Relaxed structures from a DFT study of Si on O's site in Ta2O5 (C2/c)

They can include metastable forms and reference structures, such as a clean host or a free molecule. Learned potentials proposed many of the starting structures, and made any amorphous part.

A periodic cell (O119SiTa48, charge +3, atomic moments summing to 0.7 μB), relaxed in r2SCAN:
168
Lattice="-12.8228 0 -0.0563 -3.7247 7.3006 -10.7666 -3.7247 -7.3006 -10.7666" pbc="T T T"
O -17.86 -0.337 -20.894
O -10.713 -0.298 -19.506
O -13.16 0.241 -18.98
O -16.004 -0.258 -18.736
O -11.989 -2.151 -18.182
O -18.503 0.343 -18.19
Ta -10.335 -1.166 -17.554
O -8.45 -0.531 -17.573
Ta -16.661 1.214 -17.589
O -14.896 1.957 -17.526
Ta -13.135 1.254 -17.442
Ta -6.652 -1.148 -17.265
O -17.676 -2.077 -16.911
O -17.675 2.767 -16.882
O -11.256 0.345 -16.833
O -7.345 -2.733 -16.337
O -13.749 -0.277 -16.333
O -7.355 2.169 -16.277
O -10.2 -2.209 -16.064
O -16.655 0.249 -16.03
O -10.239 2.704 -16.014
O -12.717 -2.79 -15.511
O -6.363 -0.347 -15.48
O -12.753 2.078 -15.488
Ta -10.89 -3.705 -14.909
O -15.511 -1.981 -14.858
Ta -17.263 -1.293 -14.933
Ta -10.906 1.233 -14.888
O -15.553 2.914 -14.851
Ta -17.322 3.624 -14.95
O -9.111 -4.393 -14.813
Ta -13.727 -1.248 -14.772
O -9.138 0.493 -14.826
Ta -13.779 3.624 -14.757
Ta -7.342 -3.685 -14.73
Ta -7.387 1.247 -14.687
O -5.496 -2.789 -14.17
O -11.917 -0.346 -14.174
O -11.936 4.499 -14.16
O -5.513 2.075 -14.137
O -14.41 -4.606 -13.651
O -14.44 0.252 -13.673
O -7.996 -2.167 -13.631
O -8.038 2.718 -13.585
O -14.438 5.136 -13.645
O -17.305 -5.137 -13.4
O -10.892 -2.699 -13.359
O -17.291 -0.309 -13.367
O -10.897 2.162 -13.305
O -17.311 4.563 -13.342
O -6.984 -4.534 -12.795
O -13.4 -2.087 -12.822
O -6.995 0.346 -12.779
O -13.422 2.77 -12.804
O -6.987 5.208 -12.766
Ta -11.545 -1.189 -12.257
Ta -5.15 6.142 -12.335
Ta -11.556 -6.067 -12.23
Ta -5.145 -3.663 -12.184
O -16.194 -2.934 -12.183
Ta -5.136 1.178 -12.239
O -16.207 1.925 -12.174
Ta -11.615 3.66 -12.212
O -9.776 -5.38 -12.13
Ta -14.417 -3.616 -12.094
O -9.776 -0.493 -12.14
Ta -14.44 1.199 -12.103
O -9.828 4.391 -12.119
Ta -14.427 6.1 -12.078
Ta -7.993 -6.073 -12.03
Ta -8.004 -1.227 -12.045
Ta -8.073 3.716 -12.022
O -12.588 -4.528 -11.488
O -6.165 -2.105 -11.457
O -12.589 0.347 -11.495
O -6.111 2.834 -11.459
O -12.606 5.222 -11.474
O -15.115 -5.153 -10.979
O -15.093 -0.282 -10.969
O -15.094 4.587 -10.967
O -8.677 -2.72 -10.938
O -8.626 2.183 -10.893
O -8.704 7.016 -10.939
O -11.555 -2.151 -10.667
O -11.6 -7.025 -10.643
O -5.077 -4.661 -10.644
O -5.179 0.282 -10.629
O -11.602 2.703 -10.639
O -4.958 5.253 -10.541
O -7.62 -5.229 -10.107
O -14.081 -2.791 -10.14
O -7.672 -0.355 -10.091
O -14.116 2.083 -10.136
O -7.616 4.54 -10.117
Ta -12.203 -3.625 -9.578
Ta -12.253 1.166 -9.562
Ta -5.888 3.477 -9.622
Ta -5.765 -6.123 -9.493
O -10.454 -4.389 -9.456
Ta -5.829 -1.247 -9.514
O -10.478 0.467 -9.471
Ta -12.229 6.082 -9.545
Ta -14.981 -6.023 -9.392
Ta -8.664 -3.697 -9.37
O -4.055 -1.947 -9.432
Ta -15.103 -1.25 -9.394
Ta -8.72 1.155 -9.35
O -4.071 2.967 -9.405
Ta -15.064 3.594 -9.414
O -10.487 5.353 -9.42
Ta -8.688 6.098 -9.356
Si -4.578 6.038 -9.072
O -13.29 -5.204 -8.815
O -6.828 -2.811 -8.779
O -13.262 -0.357 -8.815
O -13.344 4.557 -8.797
O -6.825 2.11 -8.73
O -3.153 5.374 -8.413
O -3.011 -4.641 -8.211
O -9.335 -2.188 -8.25
O -2.936 0.273 -8.228
O -9.351 2.676 -8.247
O -5.641 4.915 -8.242
O -12.249 -2.71 -7.982
O -12.291 2.168 -7.999
O -5.788 -5.2 -7.914
O -5.84 -0.281 -7.941
O -14.761 -2.107 -7.452
O -14.812 2.848 -7.459
O -8.329 -4.555 -7.423
O -8.34 0.339 -7.421
Ta -12.916 -1.21 -6.86
Ta -12.906 3.671 -6.897
Ta -6.506 -3.649 -6.834
O -11.136 -0.514 -6.779
Ta -6.497 1.181 -6.782
O -11.131 4.366 -6.789
Ta -2.965 -3.637 -6.651
O -4.736 -2.936 -6.739
Ta -9.36 -1.228 -6.68
Ta -2.96 1.235 -6.659
O -4.736 1.934 -6.741
Ta -9.367 3.614 -6.661
O -7.517 -2.107 -6.089
O -13.933 0.354 -6.141
O -7.512 2.75 -6.083
O -10.036 -2.72 -5.564
O -10.028 2.145 -5.56
O -3.626 -0.267 -5.537
O -12.93 -2.168 -5.281
O -12.91 2.724 -5.313
O -6.483 0.243 -5.214
O -2.613 -2.779 -4.695
O -9.007 -0.362 -4.726
O -2.598 2.082 -4.715
Ta -13.567 1.232 -4.218
Ta -7.198 -1.263 -4.123
O -11.808 0.484 -4.101
O -5.41 -1.969 -4.043
Ta -3.661 -1.245 -3.979
Ta -10.036 1.172 -3.977
O -1.75 -0.352 -3.376
O -8.177 2.07 -3.399
O -4.256 0.254 -2.836
O -7.186 -0.294 -2.555
O -9.687 0.34 -2.048
O -12.491 -0.475 -1.398
O -2.426 0.302 -0.679

A periodic cell (O119SiTa48, charge +6), relaxed in r2SCAN:
168
Lattice="-12.8228 0 -0.0563 -3.7247 7.3006 -10.7666 -3.7247 -7.3006 -10.7666" pbc="T T T"
O -17.884 -0.315 -20.87
O -7.812 0.311 -20.135
Si -8.455 -1.218 -19.577
O -10.169 -0.41 -19.578
O -12.828 0.252 -18.994
O -16.286 -0.223 -18.698
O -11.97 -2.125 -18.177
O -8.434 -0.638 -17.771
Ta -16.463 1.389 -17.602
Ta -10.346 -1.245 -17.487
O -14.73 1.996 -17.526
Ta -12.947 1.251 -17.42
Ta -6.776 -1.591 -17.116
O -17.729 -2.112 -16.943
O -17.639 2.769 -16.89
O -11.176 0.35 -16.815
O -13.723 -0.27 -16.388
O -7.532 -2.982 -16.298
O -7.354 2.166 -16.273
O -16.737 0.28 -16.135
O -10.15 -2.204 -15.978
O -10.228 2.734 -15.993
O -6.452 -0.403 -15.617
O -12.708 -2.773 -15.5
O -12.709 2.068 -15.488
Ta -17.262 -1.242 -14.978
Ta -10.939 -3.723 -14.862
O -15.514 -1.917 -14.9
O -15.547 2.907 -14.867
Ta -17.311 3.648 -14.898
Ta -13.719 -1.193 -14.797
O -9.121 0.479 -14.828
Ta -10.866 1.265 -14.836
O -9.158 -4.461 -14.717
Ta -7.38 1.245 -14.688
Ta -13.767 3.613 -14.748
Ta -7.403 -3.84 -14.51
O -5.508 -2.766 -14.164
O -11.902 -0.323 -14.175
O -5.519 2.079 -14.152
O -11.94 4.507 -14.133
O -14.414 -4.568 -13.665
O -14.431 0.28 -13.69
O -8.011 -2.186 -13.63
O -8.055 2.714 -13.599
O -14.456 5.118 -13.649
O -17.33 -5.105 -13.375
O -17.303 -0.27 -13.423
O -10.914 -2.706 -13.328
O -10.868 2.18 -13.254
O -17.33 4.571 -13.291
O -13.396 -2.046 -12.842
O -6.988 0.333 -12.806
O -13.413 2.774 -12.792
O -7.012 -4.551 -12.717
O -6.995 5.211 -12.724
Ta -11.577 -6.088 -12.189
Ta -5.072 -3.559 -12.237
O -16.165 -2.85 -12.205
Ta -11.532 -1.173 -12.243
Ta -5.142 1.203 -12.231
O -16.21 1.933 -12.185
Ta -11.617 3.676 -12.175
Ta -5.175 6.129 -12.21
O -9.813 -5.396 -12.071
Ta -14.365 -3.554 -12.13
O -9.769 -0.484 -12.134
Ta -14.446 1.206 -12.099
O -9.828 4.4 -12.065
Ta -14.464 6.075 -12.09
Ta -8.049 -6.155 -12.008
Ta -7.997 -1.218 -12.047
Ta -8.076 3.693 -12.024
O -12.64 -4.533 -11.479
O -6.169 -2.098 -11.469
O -12.588 0.355 -11.489
O -6.115 2.844 -11.46
O -12.628 5.246 -11.422
O -15.21 -5.115 -11.075
O -15.094 -0.277 -10.968
O -8.688 -2.709 -10.931
O -8.625 2.176 -10.886
O -15.117 4.599 -10.947
O -8.683 6.977 -10.885
O -11.594 -2.153 -10.659
O -11.624 -7.01 -10.575
O -5.027 -4.563 -10.631
O -5.183 0.282 -10.64
O -11.615 2.719 -10.605
O -5.006 5.358 -10.375
O -14.115 -2.807 -10.135
O -7.678 -0.349 -10.096
O -14.122 2.084 -10.129
O -7.628 4.515 -10.08
O -7.678 -5.219 -10.05
Ta -15.104 -6.004 -9.551
Ta -5.909 -5.87 -9.555
Ta -12.257 -3.623 -9.567
Ta -12.262 1.144 -9.572
Ta -5.88 3.449 -9.584
Ta -5.838 -1.23 -9.499
O -10.486 0.47 -9.464
Ta -12.328 6.101 -9.521
O -10.493 -4.367 -9.436
O -4.067 -1.95 -9.43
Ta -15.125 -1.235 -9.387
O -4.066 2.93 -9.43
Ta -15.083 3.585 -9.407
O -10.52 5.415 -9.356
Ta -8.745 -3.59 -9.318
Ta -8.722 1.155 -9.34
Ta -8.736 5.987 -9.333
O -13.347 -5.256 -8.781
O -6.858 -2.768 -8.767
O -13.27 -0.37 -8.803
O -13.347 4.54 -8.782
O -6.831 2.082 -8.718
O -3.175 5.357 -8.344
O -9.385 -2.132 -8.228
O -2.948 0.264 -8.203
O -9.346 2.696 -8.238
O -2.969 -4.825 -8.113
O -5.659 4.72 -8.097
O -12.275 -2.741 -7.954
O -12.295 2.121 -7.973
O -5.826 -5.093 -7.913
O -5.847 -0.282 -7.918
O -14.773 -2.135 -7.456
O -8.315 -4.488 -7.397
O -8.358 0.35 -7.395
O -14.839 2.848 -7.437
Ta -12.882 3.592 -6.898
Ta -6.497 -3.572 -6.788
Ta -12.942 -1.215 -6.844
Ta -6.509 1.176 -6.756
O -11.138 4.356 -6.772
O -4.7 -2.918 -6.743
O -11.166 -0.508 -6.745
O -4.748 1.914 -6.712
Ta -2.953 -3.655 -6.63
Ta -9.391 -1.183 -6.62
Ta -2.974 1.224 -6.632
Ta -9.385 3.569 -6.618
O -7.524 -2.063 -6.058
O -13.947 0.343 -6.105
O -7.514 2.766 -6.055
O -10.023 -2.72 -5.546
O -3.625 -0.286 -5.506
O -10.043 2.125 -5.547
O -12.95 -2.164 -5.259
O -12.944 2.706 -5.289
O -6.504 0.257 -5.176
O -2.612 -2.809 -4.696
O -9.027 -0.355 -4.696
O -2.626 2.057 -4.662
Ta -13.6 1.201 -4.169
Ta -7.188 -1.257 -4.087
O -11.828 0.481 -4.059
O -5.407 -1.965 -4.01
Ta -3.637 -1.265 -3.956
Ta -10.065 1.161 -3.935
O -8.202 2.065 -3.36
O -1.778 -0.357 -3.316
O -4.31 0.251 -2.833
O -7.209 -0.299 -2.505
O -9.72 0.339 -2.023
O -12.51 -0.481 -1.398
O -2.456 0.364 -0.694

A periodic cell (O119SiTa48, charge +5, atomic moments summing to 0.5 μB), relaxed in r2SCAN:
168
Lattice="-12.8228 0 -0.0563 -3.7247 7.3006 -10.7666 -3.7247 -7.3006 -10.7666" pbc="T T T"
O -17.82 -0.329 -20.864
O -10.512 -0.354 -19.524
O -13.035 0.296 -19.054
O -15.987 -0.26 -18.722
O -18.518 0.363 -18.267
O -12.075 -2.059 -18.201
Ta -10.213 -1.235 -17.56
Ta -16.543 1.233 -17.573
O -8.45 -0.48 -17.54
Ta -13.03 1.238 -17.467
O -14.819 1.97 -17.54
Ta -6.696 -1.223 -17.394
O -17.663 -2.074 -16.878
O -11.241 0.348 -16.862
O -17.642 2.756 -16.905
O -13.774 -0.257 -16.382
O -7.364 -2.704 -16.283
O -7.334 2.159 -16.31
O -10.221 -2.158 -15.98
O -16.595 0.29 -16.009
O -10.226 2.725 -16.024
O -12.75 -2.752 -15.491
O -6.317 -0.343 -15.47
O -12.734 2.097 -15.51
Ta -17.306 -1.213 -14.953
Ta -17.286 3.579 -14.995
Ta -10.95 -3.658 -14.884
O -15.544 -1.938 -14.857
Ta -10.883 1.231 -14.931
O -15.524 2.902 -14.883
O -9.16 -4.381 -14.79
Ta -13.787 -1.188 -14.807
O -9.122 0.495 -14.826
Ta -13.746 3.625 -14.754
Ta -7.404 -3.694 -14.725
Ta -7.349 1.205 -14.726
O -11.932 -0.335 -14.181
O -11.944 4.534 -14.16
O -5.45 -2.854 -14.136
O -5.5 2.09 -14.144
O -14.433 0.279 -13.655
O -14.466 -4.619 -13.591
O -7.959 -2.176 -13.574
O -8.019 2.701 -13.608
O -14.466 5.146 -13.625
O -17.35 -0.307 -13.351
O -17.177 4.548 -13.371
O -10.94 -2.688 -13.314
O -10.913 2.168 -13.338
O -17.197 -5.333 -13.178
O -6.963 -4.527 -12.778
O -13.46 -2.081 -12.827
O -7.01 0.348 -12.774
O -13.43 2.789 -12.808
O -7.006 5.197 -12.752
Ta -5.232 -3.452 -12.267
Ta -11.566 -1.106 -12.298
Ta -5.241 5.838 -12.252
Ta -11.636 -6.111 -12.224
O -9.837 -5.347 -12.155
O -9.807 -0.436 -12.156
Ta -5.17 1.237 -12.189
O -16.222 1.938 -12.165
Ta -11.588 3.65 -12.226
Ta -8.103 -6.011 -12.076
Ta -14.403 -3.546 -12.094
O -16.234 -2.954 -12.149
Ta -14.451 1.234 -12.072
O -9.817 4.377 -12.119
Ta -8.051 -1.156 -12.029
Ta -8.083 3.587 -11.993
Ta -14.419 6.061 -12.049
Si -4.146 -6.061 -11.621
O -12.602 0.365 -11.496
O -12.644 5.235 -11.485
O -12.722 -4.564 -11.443
O -6.17 -2.077 -11.405
O -6.194 2.767 -11.444
O -15.486 -5.447 -11.031
O -15.097 -0.287 -10.959
O -8.688 -2.672 -10.924
O -8.727 2.125 -10.913
O -15.18 4.634 -10.946
O -8.462 7.077 -10.911
O -5.013 -4.753 -10.787
O -11.601 -2.11 -10.694
O -11.596 -7.026 -10.636
O -5.172 0.286 -10.602
O -11.601 2.717 -10.64
O -5.167 5.09 -10.594
O -7.602 -5.147 -10.138
O -14.153 -2.861 -10.128
O -7.687 -0.347 -10.08
O -14.108 2.099 -10.124
O -7.682 4.5 -10.083
Ta -12.178 -3.558 -9.622
O -10.451 -4.352 -9.485
Ta -12.276 1.211 -9.527
Ta -5.855 3.581 -9.471
O -10.458 5.391 -9.492
Ta -12.261 6.05 -9.521
Ta -6.03 -6.041 -9.419
O -4.08 -1.935 -9.406
Ta -15.132 -1.232 -9.379
Ta -5.833 -1.162 -9.446
O -10.5 0.488 -9.432
O -4.065 2.909 -9.392
Ta -15.127 3.629 -9.378
Ta -8.687 6.039 -9.354
Ta -14.852 -6.004 -9.256
Ta -8.711 -3.557 -9.307
Ta -8.732 1.176 -9.305
O -13.211 -5.198 -8.813
O -6.841 -2.758 -8.755
O -13.285 -0.356 -8.805
O -13.272 4.522 -8.795
O -6.874 2.064 -8.746
O -2.997 -4.609 -8.251
O -9.38 -2.122 -8.227
O -2.965 0.268 -8.203
O -9.376 2.714 -8.235
O -2.961 5.143 -8.21
O -12.24 -2.704 -7.992
O -5.75 -5.103 -7.91
O -5.834 -0.254 -7.864
O -12.279 2.156 -7.943
O -5.855 4.57 -7.91
O -8.299 -4.508 -7.437
O -14.761 -2.111 -7.447
O -8.365 0.359 -7.382
O -14.776 2.789 -7.423
Ta -12.931 -1.228 -6.878
Ta -6.506 -3.561 -6.801
O -11.169 -0.479 -6.755
Ta -6.535 1.261 -6.776
Ta -12.929 3.66 -6.834
O -11.162 4.385 -6.77
O -4.718 -2.891 -6.717
Ta -2.993 1.26 -6.653
O -4.751 1.97 -6.709
Ta -9.385 3.686 -6.669
Ta -2.974 -3.634 -6.639
Ta -9.406 -1.158 -6.613
O -7.525 -2.063 -6.065
O -13.938 0.339 -6.083
O -7.55 2.807 -6.067
O -10.036 -2.693 -5.55
O -3.638 -0.259 -5.538
O -10.06 2.19 -5.545
O -12.927 -2.183 -5.303
O -6.537 0.299 -5.206
O -12.949 2.718 -5.231
O -2.605 -2.787 -4.703
O -9.042 -0.332 -4.711
O -2.615 2.078 -4.661
Ta -13.611 1.138 -4.251
Ta -7.177 -1.229 -4.121
O -11.842 0.485 -4.08
O -5.408 -1.927 -4.035
Ta -3.624 -1.233 -3.992
Ta -10.061 1.221 -3.984
O -1.774 -0.384 -3.384
O -8.235 2.097 -3.382
O -4.26 0.268 -2.823
O -7.195 -0.276 -2.532
O -9.717 0.341 -2.024
O -12.56 -0.308 -1.307
O -2.001 0.391 -0.693

A periodic cell (O49SiTa20, charge +6), relaxed in HSE06:
70
Lattice="6.4114 -7.3006 0.0282 -7.7548 -2.4335 5.341 -5.068 -7.3006 -5.3974" pbc="T T T"
Ta -0.792 -13.165 -4.139
Ta -3.559 -5.984 -4.119
Ta -3.616 -10.901 -3.959
O -5.386 -6.954 -3.972
O -1.337 -14.974 -3.416
Si -6.037 -8.469 -3.425
O -1.824 -10.005 -3.32
O -4.476 -9.221 -2.961
O 2.154 -12.121 -2.686
O -6.978 -9.836 -2.726
O -0.788 -12.386 -2.49
O -0.976 -7.485 -2.51
O -3.315 -11.685 -2.019
O 3.168 -9.423 -1.936
O -6.032 -7.919 -1.629
O -6.015 -12.654 -1.452
Ta -1.385 -10.904 -1.404
Ta -1.187 -5.912 -1.413
Ta -4.235 -13.266 -1.328
O 0.383 -10.247 -1.291
Ta -7.957 -8.479 -1.332
Ta 2.284 -6.12 -1.276
O 0.514 -5.297 -1.271
Ta 2.116 -11.02 -1.183
Ta -4.396 -8.86 -0.946
O -8.809 -11.798 -0.657
O -2.518 -9.362 -0.724
O 4.049 -6.885 -0.668
O -2.332 -4.422 -0.682
O -2.433 -14.228 -0.628
O -4.989 -14.839 -0.271
O -5.11 -10.269 -0.145
O 1.564 -7.539 -0.12
O -4.861 -5.155 -0.078
O 1.505 -2.648 -0.126
O -1.554 -6.968 0.06
O -7.641 -14.29 0.154
O -1.487 -11.83 0.187
O -7.787 -9.447 0.173
O -1.233 -1.886 0.388
O -10.341 -9.998 0.64
O -4.063 -7.712 0.58
O -3.968 -12.55 0.688
O 2.534 -5.139 0.725
O -3.857 -2.768 0.658
Ta -2.136 -3.777 1.215
Ta -8.534 -10.946 1.29
O -0.283 -9.14 1.31
Ta -2.064 -8.469 1.25
O -6.769 -6.777 1.297
Ta -8.531 -6.003 1.255
O -0.298 -4.306 1.312
Ta 1.483 -8.534 1.405
O -6.774 -11.669 1.488
Ta -5.034 -6.111 1.494
Ta -4.987 -11.112 1.637
O -3.08 -10.051 2.048
O -9.577 -7.647 2.014
O -3.083 -5.163 2.06
O -5.599 -9.448 2.485
O -5.608 -4.576 2.53
O 1.073 -7.007 2.56
O -2.086 -7.506 2.779
O -8.515 -5.139 2.889
O -4.542 -6.936 3.344
O -4.472 -2.085 3.333
Ta -2.653 -10.864 3.931
O -0.922 -10.183 4.018
Ta -2.713 -6.026 3.956
Ta -5.571 -3.649 4.109

A periodic cell (O49SiTa20, charge +5, net moment 1 μB), relaxed in HSE06:
70
Lattice="6.4114 -7.3006 0.0282 -7.7548 -2.4335 5.341 -5.068 -7.3006 -5.3974" pbc="T T T"
Ta -1.01 -13.359 -4.011
Ta -3.692 -10.865 -3.934
Ta -3.365 -5.995 -3.812
O -1.757 -14.96 -3.307
O -1.797 -10.067 -3.329
O 2.056 -11.953 -2.797
O -4.303 -9.434 -2.804
O -0.71 -12.411 -2.513
O -7.224 -10.063 -2.516
O -0.801 -7.56 -2.453
O -3.3 -11.848 -2.044
O 3.134 -9.447 -1.968
O -3.307 -6.943 -2.03
Ta -1.403 -10.854 -1.473
Ta -7.867 -8.576 -1.422
O -6.105 -7.803 -1.381
Ta -4.263 -13.308 -1.305
O -6.093 -12.727 -1.347
O 0.345 -10.213 -1.293
Ta -1.425 -6.099 -1.288
Ta 2.08 -6.038 -1.266
O 0.347 -5.376 -1.313
Ta 2.07 -11.028 -1.181
Ta -4.361 -8.484 -1.216
O -8.902 -11.799 -0.651
O -2.468 -4.551 -0.66
O -2.587 -14.331 -0.621
O -2.438 -9.379 -0.634
O 4.385 -6.915 -0.644
O -5.366 -15.195 -0.203
O -4.964 -10.017 -0.152
O 1.695 -7.523 -0.069
O -4.975 -5.172 -0.114
O 1.386 -2.629 -0.119
O -7.724 -14.488 -0.031
O -1.475 -11.896 0.09
O -7.872 -9.457 0.176
O -1.447 -2.184 0.18
O -1.442 -7.017 0.27
O -4.017 -12.599 0.675
O -10.376 -10.057 0.679
O -3.937 -7.659 0.706
O 2.518 -5.127 0.671
O -3.959 -2.811 0.692
Ta -8.459 -6.039 1.122
Ta -2.139 -8.619 1.233
O -6.778 -11.657 1.339
Ta -8.528 -10.917 1.312
O -0.341 -9.222 1.319
O -6.745 -6.826 1.3
Ta -2.115 -3.65 1.268
Ta -5.009 -10.992 1.396
O -0.34 -4.351 1.356
Ta 1.434 -8.558 1.458
Ta -4.991 -6.132 1.465
O -3.118 -10.134 1.998
O -9.51 -7.626 1.994
O -3.086 -5.288 2.041
O -5.589 -9.505 2.575
O 0.794 -7.08 2.604
O -5.61 -4.612 2.606
O -8.4 -5.17 2.788
O -2.002 -7.777 3.042
O -4.57 -6.97 3.363
O -4.639 -2.102 3.357
Ta -2.88 -11.19 3.873
Ta -2.847 -5.877 3.909
O -1.099 -10.04 4.113
Ta -5.682 -3.6 4.13
Si -1.791 -8.478 4.553

A periodic cell (O49SiTa20, charge +4), relaxed in HSE06:
70
Lattice="6.4114 -7.3006 0.0282 -7.7548 -2.4335 5.341 -5.068 -7.3006 -5.3974" pbc="T T T"
Ta -0.904 -13.394 -4.054
Ta -3.648 -10.918 -3.953
Ta -3.406 -6.016 -3.782
O -1.747 -14.97 -3.341
O -1.787 -10.064 -3.339
O 2.058 -11.934 -2.803
O -4.273 -9.476 -2.796
O -0.706 -12.423 -2.544
O -7.229 -10.061 -2.536
O -0.82 -7.551 -2.475
O -3.272 -11.848 -2.035
O 3.122 -9.443 -1.976
O -3.335 -6.958 -2.039
Ta -1.421 -10.876 -1.464
O -6.085 -12.71 -1.384
Ta -7.864 -8.552 -1.434
O -6.087 -7.833 -1.386
Ta -4.265 -13.331 -1.307
O 0.343 -10.235 -1.297
Ta -1.374 -6.088 -1.286
Ta 2.159 -6.093 -1.255
O 0.377 -5.399 -1.275
Ta 2.074 -11.017 -1.176
Ta -4.33 -8.528 -1.22
O -8.901 -11.789 -0.672
O 4.066 -6.949 -0.706
O -2.451 -4.554 -0.673
O -2.547 -14.309 -0.644
O -2.43 -9.388 -0.61
O -5.22 -15.034 -0.236
O -4.973 -10.038 -0.156
O 1.56 -7.56 -0.086
O -4.966 -5.178 -0.121
O 1.41 -2.644 -0.114
O -7.769 -14.403 -0.024
O -1.456 -11.904 0.097
O -7.881 -9.455 0.155
O -1.452 -2.169 0.17
O -1.45 -7.025 0.27
O -4.002 -12.58 0.671
O -10.396 -10.049 0.661
O -3.94 -7.668 0.721
O 2.543 -5.159 0.683
O -3.956 -2.814 0.68
Ta -8.483 -6.029 1.148
O -6.79 -11.66 1.328
Ta -8.539 -10.917 1.29
Ta -2.136 -8.585 1.308
O -6.76 -6.819 1.313
O -0.327 -4.346 1.346
Ta -2.103 -3.652 1.26
Ta -5.016 -11 1.398
O -0.353 -9.229 1.358
Ta 1.429 -8.559 1.451
Ta -5.003 -6.142 1.459
O -3.139 -10.116 1.988
O -9.528 -7.631 1.985
O -3.082 -5.29 2.01
O -5.622 -9.504 2.545
O 0.808 -7.058 2.578
O -5.616 -4.614 2.598
O -8.451 -5.129 2.781
O -1.986 -7.837 3.156
O -4.563 -6.969 3.343
O -4.645 -2.103 3.367
Ta -2.906 -11.106 3.897
Ta -2.841 -5.876 3.889
O -1.112 -10.041 4.145
Ta -5.695 -3.599 4.124
Si -1.669 -8.428 4.782

A periodic cell (O49SiTa20, charge +3, net moment 1 μB), relaxed in HSE06:
70
Lattice="6.4114 -7.3006 0.0282 -7.7548 -2.4335 5.341 -5.068 -7.3006 -5.3974" pbc="T T T"
Ta -0.695 -13.44 -4.09
Ta -3.591 -11.027 -3.999
Ta -3.496 -6.015 -3.943
Si -5.921 -8.573 -3.668
O -1.86 -10.055 -3.36
O -1.906 -14.906 -3.333
O -4.488 -9.244 -3.041
O -7.001 -9.7 -2.869
O 2.067 -11.957 -2.783
O -0.773 -7.556 -2.589
O -0.783 -12.469 -2.537
O -3.33 -11.772 -2.048
O 3.156 -9.407 -1.996
O -3.275 -6.959 -2.014
Ta -1.454 -10.945 -1.467
O -6.064 -7.859 -1.478
Ta -1.384 -6.113 -1.457
O -6.102 -12.661 -1.367
O 0.314 -10.243 -1.37
Ta -7.956 -8.463 -1.416
O 0.367 -5.395 -1.351
Ta -4.351 -13.334 -1.298
Ta 2.077 -10.917 -1.257
Ta 2.142 -6.091 -1.251
Ta -4.252 -8.441 -1.143
O -2.473 -14.245 -0.669
O -8.873 -11.85 -0.691
O -2.479 -9.379 -0.718
O -2.383 -4.473 -0.698
O 3.982 -6.985 -0.639
O -4.955 -10.014 -0.182
O -4.971 -14.861 -0.141
O 1.454 -7.574 -0.14
O -4.899 -5.096 -0.111
O 1.466 -2.706 -0.136
O -7.786 -14.4 0.113
O -1.47 -11.855 0.134
O -7.859 -9.497 0.078
O -1.454 -7.021 0.129
O -1.245 -2.038 0.237
O -10.387 -10.056 0.628
O -3.989 -7.624 0.632
O -3.886 -2.753 0.626
O -3.959 -12.504 0.665
O 2.479 -5.202 0.675
Ta -2.171 -3.817 1.144
Ta -8.528 -10.996 1.199
Ta -2.044 -8.524 1.249
Ta -8.533 -6.016 1.201
O -6.759 -11.67 1.317
O -6.771 -6.775 1.254
O -0.347 -4.322 1.344
Ta -4.998 -10.963 1.394
O -0.315 -9.225 1.365
Ta 1.482 -8.505 1.429
Ta -5.036 -6.073 1.443
O -3.098 -10.071 2.007
O -9.559 -7.623 1.964
O -3.112 -5.164 2.045
O -5.598 -9.477 2.522
O -5.646 -4.593 2.535
O 0.732 -7.055 2.594
O -2.128 -7.551 2.787
O -8.514 -5.149 2.817
O -4.619 -6.96 3.329
O -4.531 -2.146 3.35
Ta -2.779 -10.893 3.832
O -1.01 -10.227 4.035
Ta -2.796 -6.121 3.979
Ta -5.651 -3.649 4.117

A periodic cell (O49SiTa20, charge +2), relaxed in HSE06:
70
Lattice="6.4114 -7.3006 0.0282 -7.7548 -2.4335 5.341 -5.068 -7.3006 -5.3974" pbc="T T T"
Si -4.87 -8.61 -4.416
Ta -0.598 -13.415 -4.102
Ta -3.872 -6.194 -3.95
Ta -3.582 -11.146 -3.831
O -1.709 -14.911 -3.382
O -1.868 -10.058 -3.328
O -4.515 -9.364 -2.928
O 2.022 -11.942 -2.759
O -0.816 -12.416 -2.595
O -7.209 -9.985 -2.586
O -0.787 -7.559 -2.546
O -3.338 -6.99 -2.068
O -3.349 -11.804 -2.007
O 3.148 -9.372 -2.001
Ta -1.451 -6.01 -1.518
Ta -1.418 -10.928 -1.412
Ta -7.82 -8.499 -1.436
O -6.053 -7.773 -1.358
O 0.332 -5.385 -1.392
O -6.086 -12.715 -1.342
Ta 2.12 -10.947 -1.256
O 0.329 -10.238 -1.309
Ta 2.118 -6.069 -1.287
Ta -4.34 -13.479 -1.193
Ta -4.296 -8.469 -1.146
O -2.483 -14.286 -0.659
O -8.954 -11.884 -0.718
O -2.468 -9.377 -0.691
O -2.421 -4.44 -0.679
O 3.984 -6.937 -0.647
O -5.04 -14.967 -0.164
O -4.959 -10.028 -0.178
O 1.473 -7.536 -0.151
O -4.93 -5.079 -0.095
O -7.86 -14.364 0.097
O -1.494 -11.907 0.124
O -7.802 -9.498 0.079
O -1.499 -6.983 0.083
O 1.258 -2.406 0.163
O -1.232 -1.925 0.315
O -10.247 -10.04 0.595
O -3.991 -7.623 0.637
O 2.395 -5.13 0.589
O -3.986 -12.532 0.674
O -3.862 -2.701 0.652
Ta -8.603 -10.934 1.237
Ta -2.019 -8.467 1.195
Ta -8.577 -6.114 1.24
O -6.783 -11.671 1.285
O -0.275 -9.162 1.347
O -6.775 -6.776 1.294
O -0.343 -4.312 1.333
Ta -2.161 -3.693 1.272
Ta -5.055 -11.002 1.387
Ta 1.521 -8.458 1.419
Ta -5.03 -6.086 1.433
O -3.072 -10.035 2.006
O -9.589 -7.603 1.999
O -3.122 -5.179 2.02
O -5.608 -9.48 2.499
O 0.834 -7.003 2.564
O -5.655 -4.62 2.583
O -2.121 -7.537 2.776
O -8.536 -5.131 2.81
O -4.622 -6.965 3.313
O -4.611 -2.073 3.332
Ta -2.822 -10.857 3.763
Ta -2.787 -6.091 3.927
O -1.015 -10.271 4.082
Ta -5.55 -3.569 4.077
